Relaxed crystal structures

AgBiSn3Te5 (R3m), relaxed in r2SCAN+rVV10:
{"group": "R3m", "cell": {"a": 4.432, "c": 54.342}, "sites": [["Ag", "3a", 0, 0, 0], ["Bi", "3a", 0, 0, 0.397], ["Sn", "3a", 0, 0, 0.8019], ["Sn", "3a", 0, 0, 0.2043], ["Sn", "3a", 0, 0, 0.6061], ["Te", "3a", 0, 0, 0.6963], ["Te", "3a", 0, 0, 0.0975], ["Te", "3a", 0, 0, 0.4995], ["Te", "3a", 0, 0, 0.9017], ["Te", "3a", 0, 0, 0.3037]]}

AgSn4Te4I (I4/m), relaxed in r2SCAN+rVV10:
{"group": "I4/m", "cell": {"a": 9.951, "c": 6.317}, "sites": [["Ag", "2a", 0, 0, 0], ["Sn", "8h", 0.1842, 0.4043, 0], ["I", "2b", 0, 0, 0.5], ["Te", "8h", 0.2914, 0.0969, 0]]}

AgSn4Te4I (P3m1), relaxed in r2SCAN+rVV10:
{"group": "P3m1", "cell": {"a": 4.498, "c": 18.595}, "sites": [["I", "1a", 0, 0, 0], ["Sn", "1b", "1/3", "2/3", 0.1081], ["Te", "1c", "2/3", "1/3", 0.2002], ["Sn", "1a", 0, 0, 0.3062], ["Te", "1b", "1/3", "2/3", 0.3978], ["Sn", "1c", "2/3", "1/3", 0.5024], ["Te", "1a", 0, 0, 0.594], ["Sn", "1b", "1/3", "2/3", 0.6968], ["Te", "1c", "2/3", "1/3", 0.7905], ["Ag", "1a", 0, 0, 0.8483]]}

AgBiGe3Te5 (R3m), relaxed in r2SCAN+rVV10:
{"group": "R3m", "cell": {"a": 4.252, "c": 52.985}, "sites": [["Ag", "3a", 0, 0, 0], ["Bi", "3a", 0, 0, 0.4012], ["Ge", "3a", 0, 0, 0.8074], ["Ge", "3a", 0, 0, 0.2065], ["Ge", "3a", 0, 0, 0.6046], ["Te", "3a", 0, 0, 0.6974], ["Te", "3a", 0, 0, 0.1038], ["Te", "3a", 0, 0, 0.5021], ["Te", "3a", 0, 0, 0.9011], ["Te", "3a", 0, 0, 0.2997]]}

AgPb4Te4I (I4/m), relaxed in r2SCAN+rVV10:
{"group": "I4/m", "cell": {"a": 10.128, "c": 6.453}, "sites": [["Ag", "2a", 0, 0, 0], ["Pb", "8h", 0.1849, 0.4058, 0], ["I", "2b", 0, 0, 0.5], ["Te", "8h", 0.2849, 0.0972, 0]]}

AgPb3BiTe5 (R3m), relaxed in r2SCAN+rVV10:
{"group": "R3m", "cell": {"a": 4.501, "c": 55.091}, "sites": [["Ag", "3a", 0, 0, 0], ["Bi", "3a", 0, 0, 0.3974], ["Pb", "3a", 0, 0, 0.8022], ["Pb", "3a", 0, 0, 0.2058], ["Pb", "3a", 0, 0, 0.6088], ["Te", "3a", 0, 0, 0.6987], ["Te", "3a", 0, 0, 0.0977], ["Te", "3a", 0, 0, 0.5012], ["Te", "3a", 0, 0, 0.9046], ["Te", "3a", 0, 0, 0.3081]]}
